Relaxed structures: C2/c Al2Ge2O7(11-1) on I-42m Zr3GeO8(103)

1 cell of Al2Ge2O7(11-1) on 1 of Zr3GeO8(103), with [1-10] along [010]; the film is strained by −3.4% and −4.8% in the plane and +3.4% along its normal. The learned potential PET-MAD placed the film on the substrate, for up to three pairs of terminations. DFT then relaxed up to 6 Å on each side of the interface, with the rest of the substrate held and the rest of the film rigid, and the same atoms of each slab alone.

The interface (16 Al, 23 Ge, 112 O and 21 Zr atoms), relaxed in r2SCAN+rVV10:
172
Lattice="5.0088 0 0 -2.5044 9.1527 0 0 0 53.76" pbc="T T F"
O 3.21 0.07 6.733
O 3.899 3.359 6.714
Zr 2.643 1.903 7.278
O -1.34 6.215 7.767
O 1.046 0.418 7.881
Zr -0.11 7.798 7.957
Zr -0.222 4.389 8.2
O 1.072 6.036 8.325
O 1.4 3.064 8.458
O 3.745 1.914 8.993
Ge -0.022 0.636 9.244
O 1.383 8.404 9.396
O 3.51 4.461 9.75
Zr 2.479 6.26 9.773
O -1.094 7.789 9.801
O 0.949 1.229 10.576
Zr 2.432 2.815 10.609
O 1.127 4.55 10.674
O 3.434 1.032 11.438
Zr 0.058 8.338 11.405
O 1.571 7.016 11.529
O -1.031 6.244 11.88
Ge 0.015 4.836 12.036
O 3.94 3.432 12.192
O 1.519 2.648 12.53
Zr 0 1.296 12.749
O -1.519 8.658 12.662
O 1.069 5.187 13.413
Zr 2.504 6.9 13.464
O 1.069 8.613 13.515
Zr 2.504 3.352 14.179
O 3.49 5.142 14.265
O 4.023 1.999 14.397
O 1.435 1.216 14.736
Ge 0 8.956 14.894
O -1.069 7.543 15.053
O 1.519 6.76 15.391
O 0.986 3.617 15.523
Zr 0 5.407 15.609
O 3.573 0.145 16.274
Zr 0 1.859 16.324
O 3.573 3.572 16.375
Zr 2.504 7.463 17.04
O 0.986 0.101 17.126
O -0.986 6.111 17.258
O 1.435 5.327 17.596
Ge 2.504 3.915 17.755
O 1.435 2.502 17.913
O 4.023 1.719 18.252
O 0.986 7.729 18.384
Zr 2.504 0.366 18.47
O 3.573 4.257 19.134
Zr 0 5.971 19.185
O -1.435 7.684 19.236
Zr 0 2.422 19.9
O 0.986 4.212 19.986
O 1.519 1.07 20.119
O 3.94 0.286 20.457
Ge 2.504 8.026 20.615
O 1.435 6.614 20.774
O -0.972 5.8 21.12
O 3.478 2.684 21.265
Zr 2.496 4.476 21.328
O -1.363 8.309 21.942
Zr 2.481 0.906 22.062
O 1.018 2.623 22.057
Zr 0.006 6.606 22.722
O 1.021 8.361 22.867
O 1.53 5.252 22.969
O -1.111 4.387 23.339
Ge -0.054 2.963 23.427
O 3.9 1.565 23.682
O 1.444 0.751 24.007
O -1.366 6.853 24.272
Zr 2.338 8.712 24.459
O 1.148 3.321 24.664
Zr 2.495 5 24.866
O 1.227 6.881 24.939
Zr 2.131 1.673 25.7
O 3.309 3.242 25.792
Ge -0.211 7.078 25.971
O 3.836 0.394 26.077
O -0.454 5.38 26.23
O -1.251 8.464 26.201
O 0.488 2.855 27.098
O 2.321 5.048 27.11
Al -0.973 4.004 27.224
O 0.894 7.412 27.499
O 2.262 1.251 27.817
Al 3.499 0 27.9
Ge 1.91 6.198 28.321
Ge 0.85 2.018 28.554
O -1.656 7.019 28.899
O 4.718 0.772 28.961
O 3.861 3.601 28.961
O 1.027 5.527 29.609
O 0.51 8.558 29.753
O 1.339 2.676 30.065
Ge -0.92 7.726 30.322
Ge 2.976 3.196 30.375
Al 4.159 0.331 30.783
O -1.819 8.861 31.198
Al 1.091 5.489 31.34
O 3.694 1.952 31.386
O 2.633 4.472 31.506
O -0.398 6.569 31.535
O 0.081 4.433 32.383
O 2.1 6.551 32.399
O 0.935 9.006 32.52
Al -1.403 5.52 32.611
O 1.393 2.011 32.93
Al 2.986 1.442 33.175
Ge 0.475 3.261 33.606
Ge 1.682 7.792 33.554
O -1.803 8.42 34.099
O 3.975 2.569 34.173
O 3.523 5.332 34.343
O 0.747 7.108 34.797
O 2.803 0.718 34.968
O 1.063 4.022 35.044
Ge 1.293 0.028 35.536
Ge 2.589 4.646 35.587
Al 3.791 1.843 35.968
O 0.378 1.281 36.212
Al 0.688 6.955 36.53
O 3.299 3.428 36.636
O 2.148 5.858 36.767
O -0.789 8.033 36.786
O -0.349 5.862 37.535
O 1.723 8.037 37.55
O 3.075 1.311 37.684
Al -1.827 6.938 37.789
O 0.991 3.464 38.109
Al 2.584 2.896 38.354
Ge 3.785 0.093 38.733
Ge 0.073 4.715 38.785
O 0.3 0.721 39.278
O 3.573 4.022 39.352
O 3.121 6.785 39.522
O 0.345 8.561 39.977
O 2.401 2.171 40.147
O 0.661 5.476 40.224
Ge 0.891 1.482 40.716
Ge 2.187 6.1 40.767
Al 3.389 3.297 41.147
O -0.024 2.734 41.392
Al 0.287 8.409 41.709
O 2.897 4.881 41.815
O 1.29 0.272 41.896
O 1.77 7.32 41.998
O 3.847 0.321 42.79
O 2.52 2.74 42.762
O -0.754 7.385 42.877
O 0.414 4.742 42.971
Al -2.183 8.49 43.162
Al 1.962 4.25 43.489
Ge 3.102 1.496 43.832
Ge -0.456 5.935 43.776
O 3.049 5.305 44.435
O 1.761 0.645 44.466
O 4.36 2.275 44.674
O 2.536 8.239 45.106
O 0.319 6.296 45.254
O 1.603 3.656 45.415
Al 1.338 0.066 46.061
Ge 0.176 2.808 46.128
Al 2.809 4.8 46.192
Ge 1.329 7.369 46.163
O 0.221 8.504 46.832
O -0.875 3.937 46.889
O 0.68 1.393 46.967
O 2.299 6.239 47.04

The strained slab of C2/c Al2Ge2O7(11-1) alone (16 Al, 16 Ge and 56 O atoms), relaxed in r2SCAN+rVV10:
88
Lattice="5.0088 0 0 -2.5044 9.1527 0 0 0 33.6" pbc="T T F"
O 1.61 7.7 6.917
O 0.689 3.369 6.998
O 2.274 0.829 7.074
O -1.355 5.393 7.155
Ge 1.223 1.959 7.829
Ge 2.562 6.558 7.797
Al 1.102 9.132 7.775
Al 0.051 4.7 7.908
O -0.198 1.121 8.562
O -1.409 7.62 8.688
O 1.34 5.698 8.841
O 2.076 2.52 9.258
O -0.333 4.132 9.533
O 0.853 8.619 9.528
Ge 3.31 3.276 10.147
Ge -0.655 7.98 10.18
Al 4.438 0.507 10.497
Al 0.989 5.358 10.765
O 0.983 0.02 10.987
O -0.391 6.524 11.078
O 3.864 2.018 11.208
O 2.516 4.448 11.155
O 2.079 6.592 11.963
O 0.045 4.477 12.079
O 1.005 9.028 12.154
Al -1.466 5.543 12.251
O 1.398 2.017 12.582
Al 2.991 1.448 12.827
Ge 1.687 7.797 13.206
Ge 0.479 3.267 13.258
O 3.979 2.574 13.826
O -1.798 8.426 13.752
O 3.528 5.337 13.995
O 0.751 7.113 14.45
O 2.807 0.723 14.62
O 1.068 4.028 14.697
Ge 1.298 0.034 15.189
Ge 2.594 4.652 15.24
Al 3.796 1.849 15.62
O 0.382 1.286 15.865
Al 0.693 6.961 16.182
O 3.304 3.433 16.288
O 2.152 5.864 16.419
O -0.785 8.039 16.439
O -0.344 5.868 17.188
O 1.728 8.043 17.203
O 3.08 1.316 17.336
Al -1.823 6.944 17.442
O 0.996 3.47 17.761
Al 2.589 2.901 18.006
Ge 3.79 0.098 18.385
Ge 0.077 4.72 18.437
O 0.305 0.727 18.931
O 3.578 4.028 19.005
O 3.126 6.791 19.174
O 0.349 8.567 19.629
O 2.405 2.177 19.799
O 0.666 5.481 19.876
Ge 0.896 1.487 20.368
Ge 2.192 6.105 20.419
Al 3.394 3.302 20.799
O -0.02 2.74 21.044
Al 0.291 8.414 21.361
O 1.295 0.277 21.549
O 2.902 4.886 21.467
O 1.774 7.325 21.65
O 3.851 0.326 22.442
O 2.525 2.745 22.414
O -0.75 7.39 22.53
O 0.419 4.747 22.623
Al -2.179 8.496 22.815
Al 1.966 4.256 23.141
Ge -0.452 5.941 23.428
Ge 3.107 1.502 23.484
O 1.765 0.651 24.119
O 3.054 5.311 24.087
O 4.365 2.281 24.327
O 2.541 8.245 24.758
O 0.324 6.302 24.906
O 1.607 3.661 25.068
Al 1.343 0.072 25.713
Ge 0.18 2.813 25.78
Al 2.814 4.806 25.845
Ge 1.334 7.374 25.816
O -0.87 3.942 26.542
O 0.226 8.51 26.485
O 0.685 1.398 26.619
O 2.304 6.245 26.693

The interface (16 Al, 23 Ge, 112 O and 21 Zr atoms), relaxed in r2SCAN+rVV10:
172
Lattice="5.0088 0 0 -2.5044 9.1527 0 0 0 53.76" pbc="T T F"
O 3.811 2.054 6.503
O 1.637 8.246 6.923
O 3.285 4.545 7.054
O -0.862 7.387 7.144
Ge 4.673 0.73 7.171
Zr 2.576 6.287 7.592
O 1.293 1.075 7.736
Zr 2.646 2.912 8.012
O 1.15 4.529 8.199
Zr -0.034 8.286 8.64
O 3.725 0.906 8.804
O 1.435 6.98 9.191
O -1.155 6.138 9.392
Ge 0.055 4.817 9.528
O 4 3.383 9.643
O 1.601 2.551 10.03
O -1.488 8.637 10.092
Zr 0.046 1.278 10.373
O 1.047 5.133 10.975
Zr 2.48 6.908 11.021
O 1.149 8.67 11.129
Zr 2.482 3.353 11.703
O 3.474 5.135 11.815
O 4.023 1.999 11.944
O 1.435 1.216 12.282
Ge 0 8.956 12.44
O -1.069 7.543 12.599
O 1.519 6.76 12.937
O 0.986 3.617 13.069
Zr 0 5.407 13.156
O 3.573 0.145 13.82
Zr 0 1.859 13.871
O 3.573 3.572 13.921
Zr 2.504 7.463 14.586
O 0.986 0.101 14.672
O -0.986 6.111 14.804
O 1.435 5.327 15.143
Ge 2.504 3.915 15.301
O 1.435 2.502 15.46
O 4.023 1.719 15.798
O 0.986 7.729 15.93
Zr 2.504 0.366 16.016
O 3.573 4.257 16.681
Zr 0 5.971 16.731
O -1.435 7.684 16.782
Zr 0 2.422 17.447
O 0.986 4.212 17.533
O 1.519 1.07 17.665
O 3.94 0.286 18.003
Ge 2.504 8.026 18.162
O 1.435 6.614 18.32
O -0.986 5.83 18.658
O 3.49 2.688 18.791
Zr 2.504 4.478 18.877
O -1.435 8.369 19.541
Zr 2.504 0.929 19.592
O 1.069 2.643 19.643
Zr 0 6.534 20.307
O 0.985 8.324 20.393
O 1.519 5.181 20.526
O -1.054 4.379 20.947
Ge 0.043 2.985 21.041
O 3.913 1.616 21.177
O 1.462 0.846 21.419
O -1.562 6.771 21.61
Zr 2.539 8.566 21.717
O 1.204 3.276 22.362
Zr 2.483 5.011 22.5
O 1.052 6.697 22.556
Zr 2.54 1.488 23.024
O 4.203 0.317 23.414
O 3.612 3.211 23.457
O -0.862 8.608 23.464
O -1.065 5.711 24.001
Ge 0.063 7.164 24.026
O 1.333 1.793 24.625
O 1.505 4.759 24.608
Zr -0.02 3.376 24.903
O 1.535 7.429 25.016
Zr 0.334 0.014 25.188
O -0.919 7.559 25.671
Zr 2.788 5.921 25.757
O 4.274 1.614 26.029
O -1.163 4.268 26.367
O 2.186 8.623 27.258
Al 3.643 0.909 27.534
O 1.955 1.403 27.492
O -1.669 6.198 27.79
O 0.838 4.039 27.852
Al -0.792 4.662 28.171
Ge 1.704 2.731 28.588
Ge 2.742 7.646 28.616
O 3.208 3.504 29.11
O 1.226 7.015 29.179
O 3.889 0.887 29.26
O -1.225 8.254 29.815
O -0.599 5.296 29.984
O 1.148 2.258 30.175
Ge -0.362 1.538 30.633
Ge 0.816 6.105 30.587
Al 3.345 4.252 30.951
O 1.8 4.899 31.223
Al -1.117 8.334 31.561
O 3.82 2.696 31.66
O -0.066 0.276 31.799
O 0.351 7.252 31.819
O 2.424 0.265 32.575
O 2.861 7.263 32.59
O -0.974 4.824 32.717
Al 1.398 8.347 32.822
O 1.099 2.674 33.138
Al -0.494 3.243 33.383
Ge 2.017 1.424 33.815
Ge 3.314 6.046 33.762
O 1.79 5.417 34.308
O 3.526 2.116 34.382
O 1.473 8.506 34.551
O -0.759 6.73 35.006
O -0.311 3.967 35.176
O 1.429 0.662 35.253
Ge 1.199 4.657 35.745
Ge 4.912 0.039 35.796
Al 3.71 2.842 36.176
O 2.114 3.404 36.421
Al -0.701 6.883 36.739
O 4.202 1.257 36.844
O 0.777 5.805 36.995
O -2.16 7.98 36.976
O 0.336 7.976 37.744
O 3.273 5.801 37.759
O -0.583 3.374 37.892
Al 1.815 6.899 37.998
O 1.501 1.22 38.317
Al -0.092 1.789 38.562
Ge 3.716 4.592 38.941
Ge -0.085 9.123 38.994
O 2.192 3.964 39.487
O 3.928 0.663 39.561
O 1.875 7.052 39.73
O -0.357 5.276 40.185
O 0.091 2.514 40.355
O -0.673 8.362 40.432
Ge 1.601 3.203 40.924
Ge 2.809 7.738 40.975
Al 4.112 1.388 41.355
O 2.516 1.95 41.6
Al -0.299 5.429 41.918
O 2.099 8.957 42.023
O 1.202 4.413 42.105
O -1.782 6.518 42.207
O -0.028 1.945 42.97
O 3.654 4.364 42.998
O 0.742 6.453 43.086
O -0.426 9.096 43.18
Al 2.171 5.347 43.371
Al 0.53 0.434 43.697
Ge -0.61 3.189 44.041
Ge 0.444 7.902 43.984
O 1.947 8.532 44.644
O 0.731 4.039 44.675
O 3.141 2.41 44.883
O 2.46 5.598 45.314
O -0.331 7.541 45.462
O 0.889 1.029 45.624
Ge 2.316 1.877 46.337
Al 1.154 4.619 46.27
Ge -1.341 6.469 46.372
Al 2.187 9.037 46.401
O -0.234 5.333 47.041
O 3.366 0.748 47.098
O 1.812 3.292 47.176
O 2.697 7.598 47.249
